Relaxed point defects in ZnMoO4 (P2/c)

Each is one defect in a periodic cell, named by the atoms that it adds and removes. Nearby atoms may have rearranged, and its site needn't be the most stable one. Unless it was free, the lattice is the bulk crystal's, which may come from another functional.

Y in place of one Zn atom (Mo40O160YZn39, charge +1), relaxed in r2SCAN:
240
Lattice="-14.0404 0 4.8712 -4.6467 0 -14.6071 -9.3436 -11.4836 -4.8679" pbc="T T T"
Y -13.993 -10.341 -18.257
O -15.43 -9.152 -17.232
O -12.733 -8.109 -16.843
O -17.573 -10.776 -16.563
O -12.772 -10.861 -16.462
Zn -13.993 -6.868 -15.848
Mo -16.444 -9.696 -15.731
O -24.453 -10.777 -15.082
O -19.834 -10.784 -15.065
O -15.2 -10.761 -15.054
O -10.474 -5.047 -15.07
O -20.009 -8.001 -14.895
O -15.362 -8 -14.866
O -10.665 -8.008 -14.919
O -22.029 -9.218 -14.308
O -17.43 -9.207 -14.256
O -12.675 -9.224 -14.305
O -8.005 -3.484 -14.306
O -12.874 -6.47 -14.162
O -17.539 -6.43 -14.113
Zn -18.734 -10.462 -13.354
Zn -23.324 -10.429 -13.384
Zn -14.014 -10.414 -13.39
Mo -21.022 -7.522 -13.379
Mo -16.342 -7.492 -13.351
Mo -11.688 -7.531 -13.382
Zn -13.999 -4.678 -13.391
Zn -9.332 -4.679 -13.392
Mo -11.663 -1.802 -13.394
Mo -7.026 -1.818 -13.388
O -19.83 -6.451 -12.623
O -10.485 -6.457 -12.648
O -15.144 -6.422 -12.616
O -10.48 -0.716 -12.639
O -5.817 -0.739 -12.613
O -24.669 -9.245 -12.463
O -20.009 -9.221 -12.453
O -15.339 -9.211 -12.466
O -10.655 -9.215 -12.465
O -15.319 -3.487 -12.468
O -10.65 -3.487 -12.468
O -22.045 -8.015 -11.871
O -12.695 -8.004 -11.873
O -12.683 -2.283 -11.881
O -8.034 -2.283 -11.88
O -17.355 -7.997 -11.844
O -22.207 -10.795 -11.701
O -17.547 -10.782 -11.702
O -12.865 -10.774 -11.707
O -17.536 -5.051 -11.703
O -12.856 -5.051 -11.708
O -22.218 -5.029 -11.697
O -8.192 -5.048 -11.709
Mo -16.358 -9.702 -10.955
Mo -11.669 -9.706 -10.954
Zn -9.331 -6.809 -10.97
Mo -21.013 -3.964 -10.954
Mo -16.339 -3.98 -10.96
Mo -11.669 -3.972 -10.954
Zn -13.985 -1.085 -10.959
Zn -9.354 -1.078 -10.952
Mo -25.631 -9.7 -10.912
Mo -21.024 -9.706 -10.945
Zn -23.349 -6.813 -10.936
Zn -18.698 -6.814 -10.941
Zn -14.009 -6.813 -10.932
Mo -6.998 -3.978 -10.948
Zn -4.646 -1.149 -10.921
O -24.455 -10.778 -10.163
O -19.833 -10.783 -10.194
O -15.158 -10.785 -10.215
O -19.834 -5.048 -10.196
O -15.147 -5.049 -10.196
O -10.481 -5.049 -10.198
O -20.012 -8.012 -10.026
O -15.322 -8.019 -10.022
O -10.646 -8.003 -10.034
O -20.016 -2.29 -10.021
O -15.307 -2.284 -10.029
O -10.656 -2.28 -10.028
O -5.994 -2.284 -10.029
O -22.048 -9.216 -9.44
O -17.364 -9.225 -9.437
O -12.685 -9.213 -9.443
O -17.356 -3.497 -9.449
O -12.688 -3.486 -9.441
O -8.019 -3.484 -9.439
O -17.543 -6.455 -9.27
O -12.855 -6.455 -9.258
O -22.224 -6.446 -9.266
O -8.192 -6.42 -9.29
O -17.524 -0.741 -9.295
O -12.86 -0.716 -9.271
O -8.203 -0.714 -9.274
O -3.531 -0.72 -9.245
Zn -14.04 -10.41 -8.559
Zn -23.338 -10.41 -8.483
Zn -18.692 -10.419 -8.519
Mo -21.031 -7.526 -8.516
Mo -16.349 -7.528 -8.521
Mo -11.651 -7.529 -8.525
Zn -18.692 -4.673 -8.518
Zn -14.008 -4.679 -8.513
Zn -9.337 -4.674 -8.514
Mo -16.316 -1.82 -8.521
Mo -11.676 -1.801 -8.516
Mo -7.017 -1.792 -8.513
O -19.837 -6.454 -7.767
O -15.155 -6.448 -7.771
O -15.151 -0.725 -7.766
O -10.483 -0.719 -7.761
O -5.82 -0.709 -7.774
O -10.464 -6.469 -7.745
O -20.015 -9.224 -7.6
O -15.331 -9.218 -7.598
O -10.664 -9.221 -7.601
O -20.024 -3.496 -7.588
O -15.335 -3.486 -7.601
O -10.658 -3.49 -7.594
O -5.988 -3.479 -7.595
O -22.058 -8.016 -7.015
O -17.367 -8.013 -7.011
O -12.675 -8.006 -6.988
O -7.976 -8 -7.042
O -17.366 -2.292 -7.016
O -12.696 -2.28 -7.01
O -8.03 -2.271 -7.007
O -12.925 -10.775 -6.876
O -22.222 -10.784 -6.823
O -17.546 -10.784 -6.844
O -17.547 -5.049 -6.841
O -12.866 -5.045 -6.838
O -8.191 -5.047 -6.836
Mo -21.022 -9.702 -6.083
Mo -16.355 -9.707 -6.094
Mo -11.749 -9.699 -6.124
Zn -9.345 -6.87 -6.059
Zn -18.682 -6.816 -6.093
Zn -14.031 -6.809 -6.1
Mo -16.368 -3.966 -6.082
Mo -11.67 -3.977 -6.079
Mo -7.004 -3.968 -6.086
Zn -14 -1.087 -6.07
Zn -9.351 -1.082 -6.074
Zn -4.677 -1.081 -6.095
O -10.569 -10.86 -5.445
O -24.514 -10.773 -5.328
O -19.834 -10.783 -5.337
O -15.172 -10.795 -5.337
O -10.485 -5.065 -5.332
O -19.843 -5.049 -5.333
O -15.162 -5.03 -5.339
O -5.805 -5.033 -5.327
O -20.025 -7.997 -5.193
O -15.333 -8.015 -5.166
O -15.348 -2.261 -5.159
O -10.664 -2.285 -5.162
O -5.994 -2.271 -5.165
O -10.606 -8.108 -5.065
O -7.909 -9.153 -4.676
O -22.041 -9.209 -4.571
O -17.369 -9.22 -4.585
O -12.71 -9.242 -4.573
O -17.384 -3.48 -4.576
O -12.697 -3.489 -4.573
O -8.029 -3.485 -4.576
O -17.548 -6.451 -4.414
O -12.875 -6.459 -4.434
O -8.171 -6.445 -4.411
O -12.866 -0.716 -4.398
O -8.208 -0.716 -4.404
O -3.523 -0.703 -4.416
Zn -18.644 -10.462 -3.686
Zn -14.055 -10.425 -3.654
Mo -21.036 -7.491 -3.685
Mo -16.355 -7.522 -3.657
Mo -6.964 -7.523 -3.689
Zn -14.03 -4.662 -3.653
Zn -9.348 -4.677 -3.651
Mo -7.017 -1.796 -3.656
Zn -23.365 -10.409 -3.646
Mo -11.728 -7.521 -3.612
Zn -18.702 -4.668 -3.649
Zn -4.665 -4.666 -3.647
Mo -16.355 -1.783 -3.639
Mo -11.677 -1.795 -3.645
O -5.817 -6.461 -2.866
O -19.838 -6.43 -2.922
O -15.176 -6.428 -2.912
O -10.52 -6.444 -2.89
O -15.172 -0.702 -2.887
O -10.485 -0.716 -2.898
O -5.829 -0.716 -2.905
O -19.949 -9.208 -2.781
O -15.349 -9.217 -2.73
O -15.351 -3.472 -2.729
O -10.663 -3.484 -2.725
O -5.996 -3.489 -2.728
O -17.37 -8 -2.142
O -12.776 -7.973 -2.118
O -17.384 -2.271 -2.128
O -12.7 -2.27 -2.137
O -8.029 -2.285 -2.14
O -3.346 -2.258 -2.141
O -22.181 -10.762 -1.983
O -17.545 -10.784 -1.974
O -8.207 -5.066 -1.97
O -17.56 -5.032 -1.962
O -12.886 -5.033 -1.974
Mo -20.935 -9.698 -1.306
Mo -16.367 -9.696 -1.216
Zn -18.665 -6.768 -1.235
Zn -14.066 -6.768 -1.191
Mo -11.687 -3.969 -1.215
Mo -7.022 -3.979 -1.223
Mo -16.366 -3.949 -1.213
Zn -14.018 -1.077 -1.21
Zn -9.343 -1.086 -1.227
Zn -4.696 -1.082 -1.232
O -15.17 -5.031 -0.465
O -10.501 -5.049 -0.465
O -19.957 -7.974 -0.311
O -15.351 -2.269 -0.301
O -10.664 -2.273 -0.295
O -5.997 -2.28 -0.293
O -17.382 -3.472 0.301
O -12.704 -3.479 0.294
O -8.034 -3.492 0.292
O -17.554 -6.428 0.484
O -12.873 -0.71 0.472
O -8.21 -0.72 0.458
O -3.543 -0.722 0.463
Zn -14.028 -4.664 1.223
Mo -16.38 -1.781 1.209
Mo -11.678 -1.793 1.212
O -15.165 -0.717 1.943
O -10.489 -0.716 1.972
O -15.351 -3.478 2.147
O -12.7 -2.286 2.726
Zn -14.047 -1.148 3.616

Y in place of one Zn atom (Mo16O64YZn15, charge +1), loosely relaxed in HSE06:
96
Lattice="9.3536 -5.7418 -0.0013 -9.3536 -5.7418 0.0013 0.0201 -5.7418 -9.7385" pbc="T T T"
O 1.436 -14.891 -9.542
O 1.348 -9.225 -9.476
O -3.335 -14.963 -9.45
O -3.307 -9.213 -9.439
O -3.501 -12.208 -9.285
O 1.204 -12.197 -9.266
O 1.179 -6.481 -9.285
O 5.866 -12.2 -9.245
Mo 2.395 -13.263 -8.558
Y 0.02 -16.085 -8.52
Mo -2.359 -13.262 -8.487
Zn -4.638 -10.397 -8.528
Zn 0.018 -10.394 -8.522
Zn 4.676 -10.396 -8.517
Mo -2.343 -7.554 -8.516
Mo 2.379 -7.554 -8.529
O -5.83 -12.201 -7.8
O -1.167 -12.197 -7.78
O 3.537 -12.211 -7.759
O -1.141 -6.48 -7.76
O -5.983 -9.224 -7.593
O -1.312 -9.225 -7.568
O 3.344 -9.214 -7.605
O -1.401 -14.891 -7.503
O 1.292 -13.844 -7.109
O -3.338 -8.02 -7.02
O 1.342 -8.033 -7.04
O 5.963 -7.971 -7.009
O -3.501 -10.767 -6.826
O 1.169 -10.787 -6.825
O 5.811 -10.742 -6.809
O 1.243 -5.085 -6.74
Zn 0.019 -12.616 -6.107
Mo -6.945 -9.683 -6.061
Mo -2.319 -9.712 -6.079
Mo 2.33 -9.701 -6.091
Zn 0.025 -6.891 -6.071
Zn -4.656 -6.828 -6.077
Zn 4.671 -6.787 -6.065
Mo 6.948 -9.677 -6.008
O 3.517 -10.751 -5.35
O -5.772 -10.752 -5.335
O -1.149 -10.774 -5.336
O -1.19 -4.999 -5.337
O -6 -8.011 -5.171
O 3.329 -7.986 -5.181
O -1.321 -8.016 -5.143
O 8.006 -8.006 -5.134
O -8.003 -9.205 -4.596
O -3.327 -9.204 -4.58
O 1.331 -9.208 -4.594
O 5.968 -9.188 -4.54
O 1.168 -12.221 -4.409
O -3.506 -6.457 -4.387
O 1.144 -6.438 -4.391
O 5.853 -6.442 -4.372
Zn 4.685 -10.459 -3.654
Zn -4.668 -10.362 -3.651
Mo -7.014 -7.531 -3.652
Mo -2.324 -7.53 -3.653
Mo 2.343 -7.498 -3.679
Zn 0.014 -4.651 -3.662
Zn 0.002 -10.39 -3.645
Mo 7.028 -7.498 -3.628
O -1.127 -12.179 -2.914
O -5.831 -6.457 -2.92
O -1.152 -6.478 -2.899
O 3.518 -6.443 -2.935
O 3.402 -9.189 -2.767
O -6.009 -9.205 -2.724
O -1.333 -9.204 -2.707
O -1.314 -3.466 -2.711
O 1.364 -8.007 -2.172
O 1.338 -2.274 -2.163
O -3.337 -8.009 -2.134
O 6.041 -7.986 -2.126
O 1.206 -10.742 -1.97
O -3.501 -5.009 -1.956
O 1.166 -5.032 -1.968
O 5.789 -5.009 -1.969
Mo 2.421 -9.678 -1.299
Mo -2.391 -9.682 -1.242
Zn -0.002 -6.873 -1.201
Zn -4.683 -6.828 -1.227
Zn 4.699 -6.789 -1.242
Mo -2.314 -3.958 -1.215
Mo 2.336 -3.97 -1.226
Zn -0.011 -1.15 -1.235
O -1.225 -10.825 -0.562
O -5.796 -5.001 -0.497
O -1.154 -5.045 -0.481
O 3.517 -5.027 -0.478
O 3.407 -7.973 -0.298
O -1.325 -2.292 -0.265
O 3.355 -2.279 -0.286
O -1.277 -8.099 -0.198

Y in place of one Zn atom (Mo16O64YZn15, atomic moments summing to 0.9 μB), loosely relaxed in HSE06:
96
Lattice="9.3536 -5.7418 -0.0013 -9.3536 -5.7418 0.0013 0.0201 -5.7418 -9.7385" pbc="T T T"
O 1.417 -14.887 -9.596
O 1.35 -9.231 -9.468
O -3.344 -14.96 -9.449
O -3.306 -9.213 -9.445
O -3.511 -12.202 -9.293
O 5.869 -12.199 -9.254
O 1.176 -6.479 -9.29
O 1.214 -12.237 -9.249
Mo -2.374 -13.255 -8.49
Mo 2.437 -13.304 -8.544
Zn -4.666 -10.372 -8.531
Zn 0.034 -10.421 -8.526
Zn 4.67 -10.409 -8.514
Mo 2.365 -7.562 -8.529
Mo -2.333 -7.546 -8.52
Y 0.08 -16.064 -8.441
O -5.833 -12.207 -7.833
O -1.173 -12.2 -7.777
O 3.55 -12.198 -7.759
O -1.154 -6.467 -7.769
O -5.996 -9.206 -7.664
O -1.293 -9.211 -7.582
O 3.348 -9.219 -7.601
O -1.434 -14.888 -7.503
O 1.276 -13.874 -7.121
O -3.329 -8.009 -7.021
O 1.341 -8.047 -7.044
O 5.943 -7.951 -7.004
O -3.47 -10.745 -6.853
O 1.171 -10.793 -6.825
O 5.797 -10.743 -6.801
O 1.172 -5.166 -6.681
Zn 0.031 -12.637 -6.117
Mo -2.301 -9.694 -6.093
Mo 2.332 -9.703 -6.092
Zn -4.665 -6.843 -6.074
Zn 0.073 -6.833 -6.064
Zn 4.643 -6.752 -6.067
Mo -6.95 -9.672 -6.022
Mo 6.926 -9.668 -6.002
O -5.707 -10.794 -5.38
O -1.141 -10.763 -5.345
O 3.514 -10.758 -5.347
O -1.232 -4.982 -5.305
O -1.295 -7.985 -5.151
O 3.327 -7.995 -5.189
O -6.003 -8.01 -5.143
O 7.996 -7.998 -5.137
O -8.049 -9.171 -4.554
O -3.304 -9.194 -4.588
O 1.329 -9.204 -4.602
O 5.946 -9.175 -4.534
O 1.149 -12.201 -4.414
O -3.503 -6.46 -4.382
O 5.867 -6.436 -4.371
O 1.157 -6.43 -4.333
Zn 4.682 -10.477 -3.652
Zn -4.679 -10.355 -3.69
Zn 0.005 -10.395 -3.658
Mo -7.047 -7.535 -3.654
Mo -2.308 -7.53 -3.656
Mo 2.362 -7.504 -3.678
Zn 0.018 -4.638 -3.654
Mo 7.026 -7.496 -3.625
O -1.132 -12.177 -2.905
O -5.837 -6.474 -2.922
O -1.146 -6.48 -2.884
O 3.538 -6.447 -2.934
O 3.404 -9.197 -2.78
O -6.01 -9.213 -2.713
O -1.324 -9.204 -2.71
O -1.319 -3.464 -2.708
O 1.371 -8.016 -2.178
O -3.331 -8.007 -2.14
O 6.037 -7.985 -2.125
O 1.332 -2.272 -2.145
O 1.205 -10.76 -1.997
O -3.499 -5.011 -1.957
O 1.162 -5.033 -1.95
O 5.803 -4.998 -1.976
Mo 2.409 -9.689 -1.317
Mo -2.376 -9.675 -1.232
Zn 0.024 -6.883 -1.181
Zn -4.693 -6.841 -1.237
Zn 4.701 -6.782 -1.245
Mo -2.317 -3.957 -1.213
Mo 2.345 -3.972 -1.224
Zn -0.008 -1.128 -1.228
O -1.21 -10.798 -0.538
O -5.802 -5.01 -0.517
O -1.154 -5.038 -0.476
O 3.523 -5.035 -0.479
O 3.416 -7.984 -0.315
O -1.323 -2.283 -0.272
O 3.351 -2.289 -0.289
O -1.301 -8.072 -0.208

Co in place of one Zn atom (CoMo16O64Zn15, charge +1, atomic moments summing to 3.9 μB), loosely relaxed in r2SCAN:
96
Lattice="9.3536 -5.7418 -0.0013 -9.3536 -5.7418 0.0013 0.0201 -5.7418 -9.7385" pbc="T T T"
O -3.33 -14.952 -9.452
O 1.285 -15.033 -9.393
O -3.341 -9.201 -9.448
O 1.342 -9.197 -9.442
O -3.506 -12.182 -9.268
O 1.158 -12.2 -9.275
O 5.84 -12.194 -9.285
O 1.141 -6.39 -9.242
Mo -2.303 -13.264 -8.555
Co 0.01 -16.157 -8.517
Mo 2.339 -13.266 -8.494
Zn -4.65 -10.396 -8.511
Zn 0.02 -10.39 -8.523
Zn 4.686 -10.398 -8.535
Mo -2.311 -7.51 -8.525
Mo 2.347 -7.509 -8.518
O -5.802 -12.197 -7.758
O -1.121 -12.205 -7.77
O 3.543 -12.185 -7.775
O -1.107 -6.397 -7.796
O -1.244 -15.039 -7.653
O -5.983 -9.209 -7.589
O -1.305 -9.201 -7.603
O 3.378 -9.202 -7.597
O 1.331 -13.723 -6.989
O -3.327 -7.993 -7.012
O 1.334 -7.995 -7.013
O 6.069 -8.043 -7.019
O 5.852 -10.783 -6.863
O 1.133 -4.974 -6.892
O -3.511 -10.783 -6.843
O 1.166 -10.762 -6.845
Zn 0.002 -12.532 -6.072
Mo -6.993 -9.689 -6.077
Mo -2.326 -9.701 -6.089
Mo 2.367 -9.698 -6.089
Mo 7.002 -9.706 -6.069
Zn -4.675 -6.837 -6.092
Zn 0.001 -6.819 -6.095
Zn 4.712 -6.845 -6.098
O -1.131 -5.034 -5.35
O -5.826 -10.791 -5.339
O -1.13 -10.774 -5.335
O 3.551 -10.789 -5.344
O -5.993 -8.02 -5.163
O -1.308 -8.009 -5.164
O 3.374 -8.013 -5.163
O 8.045 -8.015 -5.163
O 6 -9.252 -4.581
O -8.026 -9.22 -4.575
O -3.347 -9.228 -4.579
O 1.343 -9.215 -4.572
O 1.159 -12.183 -4.396
O -3.526 -6.46 -4.413
O 5.837 -6.472 -4.414
O 1.159 -6.436 -4.424
Zn 4.68 -10.457 -3.65
Zn -4.668 -10.432 -3.652
Zn 0.019 -10.399 -3.653
Mo -2.327 -7.528 -3.659
Mo 2.331 -7.524 -3.664
Zn -0.001 -4.658 -3.654
Mo -7.011 -7.528 -3.646
Mo 7.042 -7.524 -3.642
O -1.142 -12.175 -2.883
O -5.813 -6.461 -2.891
O 3.535 -6.469 -2.895
O -1.144 -6.441 -2.911
O -5.99 -9.228 -2.726
O -1.311 -9.219 -2.732
O 3.364 -9.248 -2.722
O -1.326 -3.473 -2.735
O -3.344 -8.02 -2.14
O 1.325 -8.014 -2.145
O 5.998 -8.012 -2.144
O 1.324 -2.267 -2.141
O 1.146 -10.778 -1.955
O -3.534 -5.047 -1.962
O 1.146 -5.031 -1.971
O 5.844 -5.048 -1.967
Mo -2.341 -9.688 -1.23
Mo 2.359 -9.705 -1.229
Zn -4.665 -6.835 -1.213
Zn 0.017 -6.789 -1.236
Zn 4.659 -6.844 -1.21
Mo -2.35 -3.956 -1.217
Mo 2.342 -3.958 -1.218
Zn 0.017 -1.076 -1.209
O -1.149 -5.019 -0.461
O 3.528 -5.038 -0.463
O -1.114 -10.712 -0.415
O -5.836 -5.04 -0.443
O -1.314 -7.979 -0.319
O 3.306 -8.039 -0.289
O -1.317 -2.252 -0.292
O 3.342 -2.248 -0.294

Co in place of one Zn atom (CoMo16O64Zn15, charge +3, atomic moments summing to 1.8 μB), loosely relaxed in r2SCAN:
96
Lattice="9.3536 -5.7418 -0.0013 -9.3536 -5.7418 0.0013 0.0201 -5.7418 -9.7385" pbc="T T T"
O -3.267 -14.953 -9.434
O -3.355 -9.17 -9.439
O 1.349 -9.158 -9.443
O 1.126 -15.101 -9.28
O -3.499 -12.172 -9.282
O 1.139 -12.198 -9.26
O 5.828 -12.207 -9.291
O 1.118 -6.313 -9.225
Mo -2.276 -13.231 -8.602
Co 0.017 -16.314 -8.522
Zn -4.665 -10.369 -8.507
Zn 4.703 -10.369 -8.538
Zn 0.019 -10.332 -8.522
Mo -2.306 -7.493 -8.53
Mo 2.342 -7.492 -8.515
Mo 2.313 -13.23 -8.441
O -1.09 -15.1 -7.762
O -5.792 -12.207 -7.754
O -1.102 -12.198 -7.784
O 3.536 -12.171 -7.762
O -1.082 -6.314 -7.819
O -6.05 -9.212 -7.609
O -1.312 -9.158 -7.602
O 3.391 -9.17 -7.605
O 1.29 -13.715 -6.961
O 6.172 -8.079 -7.04
O -3.315 -7.961 -7.005
O 1.332 -7.97 -7.023
O 1.075 -4.973 -6.969
O -3.52 -10.773 -6.859
O 5.894 -10.765 -6.893
O 1.176 -10.732 -6.856
Zn -0.024 -12.502 -6.059
Mo -7.037 -9.694 -6.067
Mo -2.334 -9.7 -6.092
Mo 2.388 -9.69 -6.098
Zn -4.686 -6.855 -6.078
Zn 4.741 -6.857 -6.116
Zn -0.016 -6.819 -6.093
Mo 6.983 -9.701 -6.016
O -5.867 -10.793 -5.357
O -1.129 -10.775 -5.354
O 3.566 -10.799 -5.369
O -1.123 -5.034 -5.36
O -6.023 -8.056 -5.185
O -1.303 -8.012 -5.157
O 3.38 -8.001 -5.172
O 8.042 -8.031 -5.156
O 5.98 -9.299 -4.571
O -3.346 -9.244 -4.579
O 1.365 -9.209 -4.573
O 1.303 -3.49 -4.573
O 1.163 -12.177 -4.392
O -3.527 -6.482 -4.408
O 5.836 -6.496 -4.426
O 1.166 -6.411 -4.433
Zn -4.669 -10.454 -3.652
Zn 4.686 -10.541 -3.654
Zn 0.037 -10.403 -3.677
Mo -2.312 -7.539 -3.658
Mo 2.318 -7.517 -3.689
Mo -7.025 -7.539 -3.647
Mo 7.051 -7.517 -3.618
Zn -0.021 -4.662 -3.629
O -1.15 -12.153 -2.873
O -5.81 -6.482 -2.897
O 3.534 -6.497 -2.882
O -1.146 -6.436 -2.914
O 3.391 -9.3 -2.737
O -5.991 -9.243 -2.726
O -1.286 -9.231 -2.733
O -1.348 -3.468 -2.733
O 1.329 -8.031 -2.15
O -3.315 -8.056 -2.119
O 5.99 -8.002 -2.136
O 1.32 -2.27 -2.148
O 1.145 -5.033 -1.951
O 1.14 -10.774 -1.946
O -3.549 -5.058 -1.935
O 5.884 -5.051 -1.948
Mo 2.389 -9.701 -1.293
Mo -2.3 -9.693 -1.237
Zn -4.651 -6.855 -1.226
Zn 4.629 -6.858 -1.191
Zn 0.04 -6.76 -1.247
Mo 2.35 -3.958 -1.214
Mo -2.37 -3.949 -1.208
Zn 0.032 -1.076 -1.214
O -5.878 -5.023 -0.412
O -1.16 -4.99 -0.448
O 3.536 -5.031 -0.446
O -1.059 -10.714 -0.337
O 3.198 -8.08 -0.267
O -6.023 -7.961 -0.3
O -1.273 -7.973 -0.345
O -1.316 -2.228 -0.284

Co in place of one Zn atom (CoMo16O64Zn15, charge -1, atomic moments summing to 2 μB), loosely relaxed in r2SCAN:
96
Lattice="9.3536 -5.7418 -0.0013 -9.3536 -5.7418 0.0013 0.0201 -5.7418 -9.7385" pbc="T T T"
O -3.339 -9.211 -9.451
O 1.319 -14.991 -9.427
O -3.339 -14.946 -9.433
O 1.338 -9.206 -9.444
O -3.509 -12.181 -9.278
O 1.164 -12.199 -9.275
O 5.834 -12.184 -9.266
O 1.172 -6.418 -9.263
Co 0.019 -16.354 -8.524
Mo -2.323 -13.272 -8.534
Mo 2.36 -13.272 -8.51
Zn -4.683 -10.405 -8.537
Zn 0.018 -10.405 -8.522
Zn 4.719 -10.405 -8.506
Mo -2.315 -7.524 -8.52
Mo 2.352 -7.524 -8.524
O -5.797 -12.184 -7.778
O -1.127 -12.2 -7.769
O 3.546 -12.181 -7.766
O -1.135 -6.418 -7.78
O -1.282 -14.992 -7.617
O -5.978 -9.204 -7.61
O -1.302 -9.206 -7.6
O 3.376 -9.211 -7.593
O 1.347 -13.731 -6.993
O -3.335 -8.005 -6.993
O 1.331 -7.988 -7.005
O 6.023 -8.01 -7.015
O -3.519 -10.769 -6.854
O 1.158 -10.767 -6.852
O 1.152 -4.991 -6.882
O 5.847 -10.775 -6.831
Zn 0.006 -12.547 -6.093
Mo -7.008 -9.699 -6.091
Mo -2.337 -9.69 -6.091
Mo 2.351 -9.695 -6.088
Mo 7.082 -9.703 -6.115
Zn -4.652 -6.801 -6.084
Zn 0.007 -6.809 -6.069
Zn 4.679 -6.818 -6.105
O -5.817 -10.796 -5.339
O -1.14 -10.774 -5.344
O 3.537 -10.777 -5.333
O -1.102 -5.054 -5.325
O -5.978 -8.004 -5.16
O -1.31 -8.01 -5.159
O 3.377 -8.018 -5.156
O 8.054 -8.014 -5.176
O -8.022 -9.22 -4.567
O -3.35 -9.223 -4.575
O 1.324 -9.22 -4.585
O 6.031 -9.219 -4.573
O 1.152 -12.189 -4.417
O -3.517 -6.45 -4.398
O 1.17 -6.466 -4.397
O 5.826 -6.45 -4.423
Zn -4.669 -10.426 -3.652
Zn -0.002 -10.41 -3.663
Zn 4.685 -10.373 -3.654
Mo -7.009 -7.526 -3.662
Mo 7.005 -7.545 -3.671
Mo -2.328 -7.526 -3.643
Mo 2.365 -7.545 -3.636
Zn 0.018 -4.669 -3.642
O -1.154 -12.208 -2.91
O -5.819 -6.451 -2.908
O -1.135 -6.447 -2.889
O 3.544 -6.45 -2.885
O -5.987 -9.223 -2.73
O -1.316 -9.22 -2.738
O 3.34 -9.219 -2.734
O -1.307 -3.478 -2.721
O 5.994 -8.018 -2.15
O -3.359 -8.004 -2.144
O 1.317 -8.014 -2.131
O 1.327 -2.268 -2.147
O 1.119 -10.795 -1.981
O 5.832 -5.054 -1.967
O -3.521 -5.035 -1.972
O 1.156 -5.031 -1.961
Mo -2.33 -9.699 -1.213
Mo 2.288 -9.703 -1.192
Zn -4.685 -6.801 -1.221
Zn 0.01 -6.805 -1.213
Zn 4.69 -6.818 -1.203
Mo -2.335 -3.953 -1.217
Mo 2.354 -3.948 -1.215
Zn 0.01 -1.066 -1.237
O -5.831 -5.034 -0.475
O -1.142 -5.025 -0.453
O 3.535 -5.027 -0.451
O -1.137 -10.733 -0.424
O -1.33 -7.989 -0.312
O 3.347 -8.01 -0.292
O 3.351 -2.263 -0.313
O -1.314 -2.246 -0.301

Co in place of one Zn atom (CoMo16O64Zn15, atomic moments summing to 3 μB), loosely relaxed in r2SCAN:
96
Lattice="9.3536 -5.7418 -0.0013 -9.3536 -5.7418 0.0013 0.0201 -5.7418 -9.7385" pbc="T T T"
O -3.339 -14.953 -9.447
O 1.319 -14.986 -9.421
O -3.334 -9.204 -9.446
O 1.34 -9.206 -9.445
O -3.511 -12.185 -9.269
O 1.161 -12.193 -9.277
O 5.847 -12.192 -9.277
O 1.148 -6.427 -9.268
Co 0.018 -16.262 -8.521
Mo -2.311 -13.268 -8.53
Mo 2.347 -13.268 -8.514
Zn -4.659 -10.399 -8.525
Zn 0.018 -10.397 -8.522
Zn 4.695 -10.4 -8.519
Mo -2.311 -7.52 -8.519
Mo 2.347 -7.52 -8.526
O -5.811 -12.193 -7.768
O -1.125 -12.193 -7.767
O 3.547 -12.186 -7.776
O -1.111 -6.427 -7.776
O -1.283 -14.985 -7.623
O -5.978 -9.212 -7.596
O -1.303 -9.206 -7.599
O 3.371 -9.205 -7.598
O 1.344 -13.733 -6.997
O -3.332 -7.997 -7.007
O 1.332 -7.999 -7.011
O 6.027 -8.018 -7.014
O 1.153 -5.005 -6.852
O -3.516 -10.773 -6.847
O 1.162 -10.769 -6.847
O 5.845 -10.78 -6.847
Zn 0.011 -12.548 -6.085
Mo -6.999 -9.698 -6.085
Mo -2.329 -9.698 -6.087
Mo 2.354 -9.697 -6.086
Mo 7.049 -9.704 -6.106
Zn -4.666 -6.813 -6.09
Zn 0.01 -6.825 -6.071
Zn 4.689 -6.831 -6.095
O -5.816 -10.791 -5.337
O -1.135 -10.777 -5.338
O 3.544 -10.777 -5.337
O -1.122 -5.041 -5.336
O -5.982 -8.01 -5.162
O -1.311 -8.012 -5.16
O 3.37 -8.015 -5.157
O 8.051 -8.011 -5.172
O -8.016 -9.218 -4.569
O -3.35 -9.223 -4.579
O 1.329 -9.218 -4.579
O 6.022 -9.225 -4.584
O 1.159 -12.185 -4.407
O -3.523 -6.451 -4.408
O 1.161 -6.454 -4.403
O 5.832 -6.453 -4.416
Zn -4.668 -10.425 -3.652
Zn 0.004 -10.402 -3.655
Zn 4.685 -10.391 -3.653
Mo -7.006 -7.524 -3.655
Mo -2.331 -7.524 -3.65
Mo 7.022 -7.534 -3.664
Zn 0.013 -4.661 -3.651
Mo 2.348 -7.534 -3.644
O -1.144 -12.196 -2.904
O -5.814 -6.452 -2.897
O 3.538 -6.453 -2.892
O -1.142 -6.443 -2.899
O -5.986 -9.223 -2.726
O -1.321 -9.217 -2.736
O 3.348 -9.225 -2.723
O -1.312 -3.476 -2.727
O 6 -8.014 -2.15
O -3.355 -8.009 -2.142
O 1.319 -8.011 -2.135
O 1.328 -2.27 -2.145
O 1.138 -10.783 -1.97
O -3.527 -5.035 -1.969
O 1.151 -5.035 -1.967
O 5.832 -5.048 -1.969
Mo -2.338 -9.698 -1.219
Mo 2.321 -9.705 -1.201
Zn -4.672 -6.813 -1.214
Zn 0.005 -6.806 -1.221
Zn 4.68 -6.831 -1.212
Mo -2.337 -3.955 -1.219
Mo 2.346 -3.956 -1.219
Zn 0.007 -1.083 -1.235
O -1.136 -10.746 -0.453
O -5.829 -5.039 -0.459
O -1.146 -5.027 -0.458
O 3.532 -5.031 -0.458
O -1.328 -7.99 -0.309
O 3.343 -8.018 -0.293
O -1.316 -2.256 -0.295
O 3.349 -2.256 -0.299
